Relaxed surfaces of AlZr2Ag2Li (P4/mmm)

Miller indices refer to the conventional cell with roughly a = 3.1 Å, c = 11.8 Å. A slab's termination, or an adsorbate's site, needn't be the most stable one. Unless it was free, the lattice is the bulk crystal's, which may come from another functional.

A (001) slab (2 Ag, 1 Al, 1 Li and 2 Zr atoms), relaxed in r2SCAN with the first 2 atoms held:
6
Lattice="3.083 0 0 0 3.083 0 0 0 24.7892" pbc="T T F"
Zr 1.542 1.542 11.196
Al 0 0 13.19
Li 1.542 1.542 7.371
Ag 0 0 9.057
Zr 1.542 1.542 15.182
Ag 0 0 17.258
